Relaxed crystal structures

BiTeBr (P3m1), relaxed in optB86b-vdW:
{"group": "P3m1", "cell": {"a": 4.292, "c": 6.559}, "sites": [["Bi", "1a", 0, 0, 0], ["Te", "1c", "2/3", "1/3", 0.2677], ["Br", "1b", "1/3", "2/3", 0.7115]]}

AuTe2Br (Cmcm), relaxed in optB86b-vdW:
{"group": "Cmcm", "cell": {"a": 4.087, "b": 12.537, "c": 8.911}, "sites": [["Au", "4c", 0, 0.085, 0.25], ["Te", "8f", 0, 0.6069, 0.0515], ["Br", "4c", 0, 0.8321, 0.25]]}

IrTeBr (Pmmn), relaxed in optB86b-vdW:
{"group": "Pmmn", "origin": 2, "cell": {"a": 3.864, "b": 5.261, "c": 7.579}, "sites": [["Ir", "2b", 0.25, 0.75, 0.1519], ["Te", "2a", 0.25, 0.25, 0.0776], ["Br", "2a", 0.25, 0.25, 0.6188]]}

IrTeBr (C2/m), relaxed in optB86b-vdW:
{"group": "C2/m", "cell": {"a": 13.584, "b": 3.824, "c": 6.886, "beta": 122.5}, "sites": [["Ir", "4i", 0.2523, 0, 0.2484], ["Te", "4i", 0.1337, 0, 0.8002], ["Br", "4i", 0.3708, 0, 0.7052]]}

IrTe2Br (Cmcm), relaxed in optB86b-vdW:
{"group": "Cmcm", "cell": {"a": 3.993, "b": 12.925, "c": 8.606}, "sites": [["Ir", "4a", 0, 0, 0], ["Te", "8f", 0, 0.3751, 0.0854], ["Br", "4c", 0, 0.101, 0.25]]}

Hg3Te2Br2 (R32), relaxed in optB86b-vdW:
{"group": "R32", "cell": {"a": 7.079, "c": 15.914}, "sites": [["Hg", "9d", 0.4242, 0, 0], ["Te", "6c", 0, 0, 0.2256], ["Br", "3a", 0, 0, 0], ["Br", "3b", 0, 0, 0.5]]}

Pb3Te2Br2 (R-3m), relaxed in optB86b-vdW:
{"group": "R-3m", "cell": {"a": 4.541, "c": 40.832}, "sites": [["Pb", "3a", 0, 0, 0], ["Pb", "6c", 0, 0, 0.4274], ["Te", "6c", 0, 0, 0.2865], ["Br", "6c", 0, 0, 0.133]]}

IrTeBr (P213), relaxed in optB86b-vdW:
{"group": "P2_13", "cell": {"a": 6.46}, "sites": [["Ir", "4a", 0.9956, 0.9956, 0.9956], ["Te", "4a", 0.3655, 0.3655, 0.3655], ["Br", "4a", 0.6551, 0.6551, 0.6551]]}

IrTeBr (Pnma), relaxed in optB86b-vdW:
{"group": "Pnma", "cell": {"a": 12.938, "b": 3.882, "c": 5.881}, "sites": [["Ir", "4c", 0.142, 0.25, 1.0085], ["Te", "4c", 0.8134, 0.25, 0.2685], ["Br", "4c", 0.9549, 0.25, 0.7719]]}

IrTeBr (F-43m), relaxed in optB86b-vdW:
{"group": "F-43m", "cell": {"a": 10.95}, "sites": [["Ir", "16e", 0.3757, 0.3757, 0.3757], ["Te", "16e", 0.612, 0.612, 0.612], ["Br", "16e", 0.1342, 0.1342, 0.1342]]}

Hg3Te2Br2 (C2), relaxed in optB86b-vdW:
{"group": "C2", "cell": {"a": 11.791, "b": 6.867, "c": 6.515, "beta": 118.94}, "sites": [["Hg", "2a", 0, 0, 0], ["Hg", "4c", 0.1875, 0.361, 0.4554], ["Te", "4c", 0.2466, 0.6223, 0.8063], ["Br", "2a", 0, 0.5852, 0], ["Br", "2b", 0, 0.0955, 0.5]]}
